Relaxed structures: I4/mmm Pt2Si(112) on R-3c AlF3(10-14)

3 cells of Pt2Si(112) on 2 of AlF3(10-14), with [1-31] along [20-2-1]; the film is strained by +1.1% and −3.5% in the plane and +1.6% along its normal. The learned potential PET-MAD placed the film on the substrate, for up to three pairs of terminations. DFT then relaxed up to 6 Å on each side of the interface, with the rest of the substrate held and the rest of the film rigid, and the same atoms of each slab alone.

The interface (32 Al, 96 F, 36 Pt and 18 Si atoms), relaxed in r2SCAN+rVV10:
182
Lattice="0 6.9255 0 -9.5902 0 0 0 0 46.08" pbc="T T F"
F -7.95 1.26 7.11
F -3.155 1.26 7.11
F -6.472 4.708 7.089
F -1.677 4.708 7.089
Al -7.239 1.037 8.579
Al -2.444 1.037 8.579
Al -7.151 4.495 8.574
Al -2.356 4.495 8.574
F -6.693 2.757 8.678
F -1.898 2.757 8.678
F -7.683 6.22 8.677
F -2.888 6.22 8.677
F -5.718 0.62 9.438
F -0.922 0.62 9.438
F -8.667 4.078 9.437
F -3.872 4.078 9.437
F -8.187 1.332 10.047
F -3.392 1.332 10.047
F -6.195 4.795 10.038
F -1.4 4.795 10.038
Al -4.818 0.869 11.005
Al -0.022 0.869 11.005
F -5.299 2.608 11.026
F -0.504 2.608 11.026
Al -9.569 4.331 11.003
Al -4.774 4.331 11.003
F -9.09 6.071 11.025
F -4.295 6.071 11.025
F -6.269 0.449 11.97
F -1.473 0.449 11.97
F -8.12 3.911 11.971
F -3.325 3.911 11.971
F -8.658 1.129 12.522
F -3.863 1.129 12.522
F -5.729 4.591 12.519
F -0.934 4.591 12.519
Al -7.193 0.713 13.499
Al -2.398 0.713 13.499
F -6.708 2.445 13.499
F -1.913 2.445 13.499
Al -7.193 4.176 13.499
Al -2.398 4.176 13.499
F -7.677 5.907 13.499
F -2.882 5.907 13.499
F -5.752 0.306 14.494
F -0.957 0.306 14.494
F -8.634 3.769 14.494
F -3.839 3.769 14.494
F -8.149 0.977 14.998
F -3.354 0.977 14.998
F -6.236 4.44 14.998
F -1.441 4.44 14.998
Al -4.795 0.571 15.993
Al 0 0.571 15.993
F -5.28 2.302 15.993
F -0.484 2.302 15.993
Al -4.795 4.033 15.993
Al 0 4.033 15.993
F -9.106 5.765 15.993
F -4.311 5.765 15.993
F -6.236 0.164 16.988
F -1.441 0.164 16.988
F -8.149 3.627 16.988
F -3.354 3.627 16.988
F -8.634 0.835 17.492
F -3.839 0.835 17.492
F -5.752 4.298 17.492
F -0.957 4.298 17.492
Al -7.193 0.428 18.487
Al -2.398 0.428 18.487
F -6.708 2.159 18.487
F -1.913 2.159 18.487
Al -7.193 3.891 18.487
Al -2.398 3.891 18.487
F -7.677 5.622 18.487
F -2.882 5.622 18.487
F -5.752 0.021 19.483
F -0.957 0.021 19.483
F -8.634 3.484 19.483
F -3.839 3.484 19.483
F -8.149 0.692 19.987
F -3.354 0.692 19.987
F -6.236 4.155 19.987
F -1.441 4.155 19.987
Al -4.795 0.285 20.982
Al 0 0.285 20.982
F -5.28 2.017 20.982
F -0.484 2.017 20.982
Al -4.795 3.748 20.982
Al 0 3.748 20.982
F -9.106 5.479 20.982
F -4.311 5.479 20.982
F -8.122 3.357 21.947
F -1.48 6.798 21.923
F -3.345 3.34 21.983
F -6.257 6.805 21.958
F -8.646 0.544 22.494
F -3.856 0.542 22.499
F -5.737 4.011 22.5
F -0.946 4.009 22.496
Al -2.398 0.125 23.449
Al -7.198 0.145 23.482
F -6.718 1.87 23.468
F -1.894 1.853 23.47
Al -7.191 3.595 23.471
Al -2.38 3.584 23.507
F -7.636 5.333 23.517
F -2.884 5.317 23.502
F -0.912 6.592 24.328
F -3.859 3.127 24.447
F -8.669 3.178 24.369
F -5.688 6.761 24.401
F -8.152 0.357 25.023
F -3.285 0.413 25.025
F -6.246 3.789 25.026
F -1.399 3.822 25.028
F -4.316 5.183 25.777
F -0.459 1.66 25.936
F -9.04 5.141 25.933
Al -0.1 6.813 25.878
Al -4.753 6.885 25.926
Al -9.468 3.385 25.969
Al -4.787 3.456 25.977
F -5.144 1.695 26.176
F -6.332 6.396 26.682
F -8.025 2.958 26.8
F -3.194 3.272 26.795
F -1.43 6.436 26.855
Si -3.129 3.838 28.536
Si -6.341 6.191 28.471
Pt -5.506 3.934 28.727
Pt -3.962 6.169 28.708
Pt -7.098 1.599 28.818
Pt -0.778 3.778 28.78
Pt -2.35 1.508 28.86
Si -9.538 1.553 28.859
Pt -8.678 6.265 28.862
Si -3.192 0.381 30.748
Si -9.55 5.006 30.737
Pt -5.583 0.387 30.787
Si -6.324 2.721 30.75
Pt -3.936 2.724 30.79
Pt -7.125 5.008 30.813
Pt -2.38 5.015 30.797
Pt -0.76 0.377 30.884
Pt -8.747 2.719 30.87
Pt -5.562 3.848 32.847
Si -3.154 3.872 32.816
Si -6.364 6.166 32.815
Pt -3.958 6.189 32.84
Si -9.552 1.554 32.852
Pt -7.129 1.556 32.862
Pt -2.388 1.552 32.86
Pt -0.749 3.874 32.855
Pt -8.766 6.158 32.859
Pt -5.575 0.395 34.896
Si -3.162 0.401 34.909
Pt -0.754 0.409 34.895
Pt -8.772 2.704 34.896
Si -6.359 2.71 34.909
Pt -3.951 2.718 34.895
Si -9.556 5.018 34.909
Pt -7.148 5.026 34.895
Pt -2.378 5.012 34.896
Pt -7.17 1.571 36.914
Pt -2.393 1.57 36.913
Pt -5.59 3.879 36.913
Pt -0.777 3.879 36.914
Pt -8.786 6.187 36.913
Pt -3.973 6.188 36.914
Si -9.574 1.57 37.009
Si -3.18 3.878 37.009
Si -6.377 6.187 37.009
Pt -5.584 0.448 38.931
Pt -0.8 0.4 38.931
Pt -3.997 2.709 38.931
Pt -8.78 2.757 38.931
Pt -7.194 5.017 38.931
Pt -2.387 5.065 38.931
Si -3.191 0.426 39.025
Si -6.388 2.734 39.025
Si -9.585 5.043 39.025

The strained slab of I4/mmm Pt2Si(112) alone (36 Pt and 18 Si atoms), relaxed in r2SCAN+rVV10:
54
Lattice="0 6.9255 0 -9.5902 0 0 0 0 24" pbc="T T F"
Si -9.562 1.565 6.792
Si -3.168 3.873 6.792
Si -6.365 6.182 6.792
Pt -7.181 1.529 6.934
Pt -2.353 1.6 6.934
Pt -0.787 3.837 6.934
Pt -5.55 3.909 6.934
Pt -3.984 6.146 6.934
Pt -8.747 6.217 6.934
Si -3.17 0.41 8.85
Si -6.366 2.719 8.85
Pt -5.578 0.409 8.943
Pt -0.761 0.412 8.943
Pt -8.775 2.718 8.943
Pt -3.957 2.72 8.943
Si -9.563 5.027 8.85
Pt -7.154 5.029 8.943
Pt -2.382 5.026 8.943
Si -9.565 1.565 10.948
Si -3.172 3.874 10.948
Si -6.369 6.182 10.948
Pt -7.152 1.575 10.971
Pt -2.388 1.556 10.97
Pt -5.585 3.864 10.97
Pt -0.758 3.883 10.971
Pt -8.782 6.172 10.97
Pt -3.955 6.192 10.971
Pt -5.585 0.405 13.014
Si -3.172 0.41 13.027
Pt -0.763 0.419 13.013
Pt -8.781 2.713 13.014
Si -6.368 2.719 13.027
Pt -3.96 2.727 13.013
Si -9.565 5.027 13.027
Pt -7.157 5.036 13.013
Pt -2.388 5.021 13.014
Pt -7.179 1.58 15.032
Pt -2.402 1.58 15.031
Pt -5.599 3.888 15.031
Pt -0.786 3.889 15.032
Pt -8.796 6.197 15.031
Pt -3.983 6.197 15.032
Si -9.583 1.579 15.126
Si -3.19 3.888 15.126
Si -6.386 6.196 15.126
Pt -0.81 0.41 17.048
Pt -5.593 0.457 17.049
Pt -4.006 2.718 17.048
Pt -8.79 2.766 17.049
Pt -7.203 5.027 17.048
Pt -2.396 5.074 17.049
Si -3.2 0.435 17.143
Si -6.397 2.744 17.143
Si -0.004 5.052 17.143

The interface (32 Al, 96 F, 36 Pt and 18 Si atoms), relaxed in r2SCAN+rVV10:
182
Lattice="0 6.9255 0 -9.5902 0 0 0 0 48" pbc="T T F"
F -6.761 4.644 7.342
F -1.966 4.644 7.342
F -7.792 1.222 7.405
F -2.997 1.222 7.405
Al -7.208 1.036 8.929
Al -2.413 1.036 8.929
Al -7.195 4.487 8.914
Al -2.4 4.487 8.914
F -6.686 2.762 9.046
F -1.89 2.762 9.046
F -7.676 6.228 9.05
F -2.881 6.228 9.05
F -5.689 0.614 9.779
F -0.893 0.614 9.779
F -8.694 4.067 9.781
F -3.899 4.067 9.781
F -8.18 1.339 10.387
F -3.385 1.339 10.387
F -6.201 4.794 10.36
F -1.406 4.794 10.36
Al -4.806 0.865 11.348
Al -0.011 0.865 11.348
Al -9.583 4.33 11.343
Al -4.788 4.33 11.343
F -5.294 2.599 11.378
F -0.499 2.599 11.378
F -9.085 6.067 11.366
F -4.29 6.067 11.366
F -6.263 0.437 12.311
F -1.468 0.437 12.311
F -8.127 3.915 12.318
F -3.332 3.915 12.318
F -8.654 1.125 12.862
F -3.859 1.125 12.862
F -5.745 4.593 12.853
F -0.95 4.593 12.853
Al -7.193 0.713 13.839
Al -2.398 0.713 13.839
F -6.708 2.445 13.839
F -1.913 2.445 13.839
Al -7.193 4.176 13.839
Al -2.398 4.176 13.839
F -7.677 5.907 13.839
F -2.882 5.907 13.839
F -5.752 0.306 14.835
F -0.957 0.306 14.835
F -8.634 3.769 14.835
F -3.839 3.769 14.835
F -8.149 0.977 15.339
F -3.354 0.977 15.339
F -6.236 4.44 15.339
F -1.441 4.44 15.339
Al -4.795 0.571 16.334
Al 0 0.571 16.334
F -5.28 2.302 16.334
F -0.484 2.302 16.334
Al -4.795 4.033 16.334
Al 0 4.033 16.334
F -9.106 5.765 16.334
F -4.311 5.765 16.334
F -6.236 0.164 17.329
F -1.441 0.164 17.329
F -8.149 3.627 17.329
F -3.354 3.627 17.329
F -8.634 0.835 17.833
F -3.839 0.835 17.833
F -5.752 4.298 17.833
F -0.957 4.298 17.833
Al -7.193 0.428 18.828
Al -2.398 0.428 18.828
F -6.708 2.159 18.828
F -1.913 2.159 18.828
Al -7.193 3.891 18.828
Al -2.398 3.891 18.828
F -7.677 5.622 18.828
F -2.882 5.622 18.828
F -5.752 0.021 19.823
F -0.957 0.021 19.823
F -8.634 3.484 19.823
F -3.839 3.484 19.823
F -8.149 0.692 20.328
F -3.354 0.692 20.328
F -6.236 4.155 20.328
F -1.441 4.155 20.328
Al -4.795 0.285 21.323
Al 0 0.285 21.323
F -5.28 2.017 21.323
F -0.484 2.017 21.323
Al -4.795 3.748 21.323
Al 0 3.748 21.323
F -9.106 5.479 21.323
F -4.311 5.479 21.323
F -8.117 3.34 22.291
F -3.32 3.344 22.294
F -6.271 6.804 22.291
F -1.469 6.801 22.298
F -3.872 0.55 22.849
F -8.671 0.553 22.849
F -5.719 4.01 22.847
F -0.919 4.014 22.85
Al -7.23 0.128 23.813
Al -2.428 0.13 23.815
F -6.699 1.85 23.804
F -1.899 1.852 23.807
Al -7.164 3.591 23.81
Al -2.36 3.593 23.815
F -7.696 5.313 23.802
F -2.889 5.315 23.812
F -8.612 3.137 24.736
F -3.814 3.142 24.733
F -5.778 6.592 24.732
F -0.981 6.609 24.748
F -8.15 0.371 25.38
F -3.348 0.371 25.381
F -6.247 3.841 25.373
F -1.438 3.828 25.383
F -5.3 1.708 26.189
Al -9.484 3.416 26.238
Al -4.712 3.411 26.218
F -9.097 5.174 26.23
F -4.311 5.169 26.226
Al -4.889 6.88 26.218
Al -0.096 6.877 26.245
F -0.482 1.712 26.253
F -8.456 3.124 27.506
F -3.711 3.087 27.497
F -5.896 6.595 27.499
F -1.103 6.568 27.524
Si -7.986 0.428 30.343
Si -1.594 2.742 30.346
Si -4.791 5.047 30.349
Pt -5.597 0.407 30.468
Pt -0.782 0.466 30.462
Pt -8.796 2.712 30.461
Pt -3.987 2.759 30.465
Pt -2.414 5.008 30.467
Pt -7.17 5.084 30.466
Si -4.793 1.585 32.39
Si -7.988 3.895 32.386
Si -1.595 6.203 32.385
Pt -7.204 1.586 32.477
Pt -2.382 1.586 32.476
Pt -5.58 3.895 32.482
Pt -0.804 3.893 32.478
Pt -8.779 6.204 32.478
Pt -4.003 6.201 32.483
Si -7.993 0.434 34.487
Pt -5.579 0.444 34.507
Pt -0.815 0.424 34.508
Pt -4.008 2.73 34.507
Si -1.596 2.741 34.487
Pt -8.774 2.751 34.509
Pt -7.208 5.041 34.506
Si -4.793 5.05 34.49
Pt -2.378 5.058 34.507
Pt -7.207 1.581 36.552
Si -4.794 1.588 36.565
Pt -2.385 1.596 36.551
Si -7.99 3.896 36.565
Pt -5.582 3.904 36.551
Pt -0.813 3.89 36.552
Pt -8.779 6.213 36.551
Pt -4.01 6.199 36.552
Si -1.597 6.205 36.565
Pt -5.605 0.449 38.57
Pt -0.827 0.448 38.569
Pt -8.801 2.757 38.57
Pt -4.024 2.757 38.569
Pt -7.221 5.065 38.569
Pt -2.408 5.066 38.57
Si -8.008 0.448 38.665
Si -1.615 2.756 38.665
Si -4.812 5.065 38.665
Pt -7.215 1.635 40.587
Pt -2.432 1.587 40.587
Pt -5.628 3.895 40.587
Pt -0.822 3.943 40.587
Pt -8.825 6.204 40.587
Pt -4.018 6.252 40.587
Si -4.822 1.612 40.681
Si -8.019 3.921 40.681
Si -1.626 6.229 40.681

The interface (32 Al, 96 F, 36 Pt and 18 Si atoms), relaxed in r2SCAN+rVV10:
182
Lattice="0 6.9255 0 -9.5902 0 0 0 0 48" pbc="T T F"
F -7.52 1.108 7.311
F -2.725 1.108 7.311
F -6.388 4.782 7.548
F -1.593 4.782 7.548
Al -7.21 1 8.921
Al -2.415 1 8.921
F -6.756 2.754 9.041
F -1.961 2.754 9.041
Al -7.179 4.502 8.978
Al -2.384 4.502 8.978
F -7.77 6.205 9.062
F -2.975 6.205 9.062
F -5.715 0.606 9.816
F -0.92 0.606 9.816
F -8.71 4.073 9.815
F -3.915 4.073 9.815
F -8.21 1.327 10.368
F -3.415 1.327 10.368
F -6.23 4.785 10.448
F -1.435 4.785 10.448
Al -4.813 0.862 11.381
Al -0.018 0.862 11.381
F -5.307 2.594 11.4
F -0.512 2.594 11.4
Al -9.578 4.321 11.392
Al -4.783 4.321 11.392
F -9.1 6.06 11.413
F -4.305 6.06 11.413
F -6.276 0.455 12.349
F -1.481 0.455 12.349
F -8.109 3.909 12.35
F -3.314 3.909 12.35
F -8.633 1.135 12.879
F -3.838 1.135 12.879
F -5.738 4.587 12.905
F -0.943 4.587 12.905
Al -7.193 0.713 13.884
Al -2.398 0.713 13.884
F -6.708 2.445 13.884
F -1.913 2.445 13.884
Al -7.193 4.176 13.884
Al -2.398 4.176 13.884
F -7.677 5.907 13.884
F -2.882 5.907 13.884
F -5.752 0.306 14.88
F -0.957 0.306 14.88
F -8.634 3.769 14.88
F -3.839 3.769 14.88
F -8.149 0.977 15.384
F -3.354 0.977 15.384
F -6.236 4.44 15.384
F -1.441 4.44 15.384
Al -4.795 0.571 16.379
Al 0 0.571 16.379
F -5.28 2.302 16.379
F -0.484 2.302 16.379
Al -4.795 4.033 16.379
Al 0 4.033 16.379
F -9.106 5.765 16.379
F -4.311 5.765 16.379
F -6.236 0.164 17.374
F -1.441 0.164 17.374
F -8.149 3.627 17.374
F -3.354 3.627 17.374
F -8.634 0.835 17.878
F -3.839 0.835 17.878
F -5.752 4.298 17.878
F -0.957 4.298 17.878
Al -7.193 0.428 18.873
Al -2.398 0.428 18.873
F -6.708 2.159 18.873
F -1.913 2.159 18.873
Al -7.193 3.891 18.873
Al -2.398 3.891 18.873
F -7.677 5.622 18.873
F -2.882 5.622 18.873
F -5.752 0.021 19.868
F -0.957 0.021 19.868
F -8.634 3.484 19.868
F -3.839 3.484 19.868
F -8.149 0.692 20.372
F -3.354 0.692 20.372
F -6.236 4.155 20.372
F -1.441 4.155 20.372
Al -4.795 0.285 21.368
Al 0 0.285 21.368
F -5.28 2.017 21.368
F -0.484 2.017 21.368
Al -4.795 3.748 21.368
Al 0 3.748 21.368
F -9.106 5.479 21.368
F -4.311 5.479 21.368
F -8.121 3.332 22.338
F -3.319 3.342 22.334
F -6.268 6.802 22.34
F -1.474 6.797 22.332
F -8.669 0.549 22.889
F -3.869 0.544 22.89
F -5.718 4.01 22.89
F -0.917 4.011 22.892
Al -7.231 0.127 23.862
Al -2.424 0.128 23.856
F -6.702 1.849 23.854
F -1.894 1.85 23.854
Al -7.162 3.59 23.857
Al -2.359 3.591 23.858
F -7.695 5.311 23.851
F -2.888 5.314 23.855
F -8.61 3.135 24.784
F -3.818 3.138 24.764
F -5.779 6.588 24.778
F -0.976 6.606 24.783
F -8.15 0.368 25.431
F -3.352 0.368 25.418
F -6.24 3.838 25.418
F -1.433 3.831 25.423
F -5.298 1.703 26.242
F -0.482 1.708 26.296
Al -9.486 3.413 26.285
Al -4.702 3.404 26.259
F -9.098 5.171 26.279
F -4.306 5.161 26.272
Al -4.885 6.874 26.265
Al -0.103 6.873 26.288
F -3.674 3.081 27.518
F -1.136 6.562 27.546
F -8.457 3.124 27.553
F -5.876 6.591 27.561
Si -8.025 0.367 30.368
Si -1.633 2.681 30.37
Si -4.83 4.984 30.374
Pt -5.635 0.347 30.494
Pt -0.821 0.405 30.487
Pt -8.835 2.651 30.488
Pt -4.025 2.699 30.491
Pt -2.453 4.948 30.491
Pt -7.208 5.024 30.492
Si -4.831 1.525 32.416
Si -8.027 3.834 32.413
Si -1.634 6.142 32.41
Pt -7.243 1.525 32.502
Pt -2.42 1.525 32.502
Pt -5.619 3.834 32.508
Pt -0.844 3.833 32.503
Pt -8.819 6.144 32.503
Pt -4.042 6.139 32.508
Si -8.031 0.373 34.512
Pt -5.618 0.383 34.532
Pt -0.853 0.363 34.533
Pt -8.812 2.69 34.535
Pt -4.046 2.669 34.533
Si -1.634 2.68 34.512
Pt -7.247 4.98 34.532
Si -4.832 4.989 34.516
Pt -2.417 4.998 34.532
Pt -7.245 1.521 36.578
Si -4.832 1.527 36.591
Pt -2.424 1.535 36.577
Si -8.028 3.835 36.591
Pt -5.62 3.844 36.577
Pt -0.851 3.829 36.578
Pt -4.048 6.138 36.578
Si -1.635 6.144 36.591
Pt -8.817 6.152 36.577
Pt -5.643 0.388 38.596
Pt -0.865 0.388 38.595
Pt -8.839 2.697 38.596
Pt -4.062 2.696 38.595
Pt -7.259 5.005 38.595
Pt -2.446 5.005 38.596
Si -8.046 0.387 38.691
Si -1.653 2.696 38.691
Si -4.85 5.004 38.691
Pt -2.47 1.526 40.612
Pt -7.253 1.574 40.613
Pt -5.667 3.834 40.612
Pt -0.86 3.882 40.613
Pt -8.863 6.143 40.612
Pt -4.056 6.191 40.613
Si -4.861 1.552 40.707
Si -8.057 3.86 40.707
Si -1.664 6.168 40.707
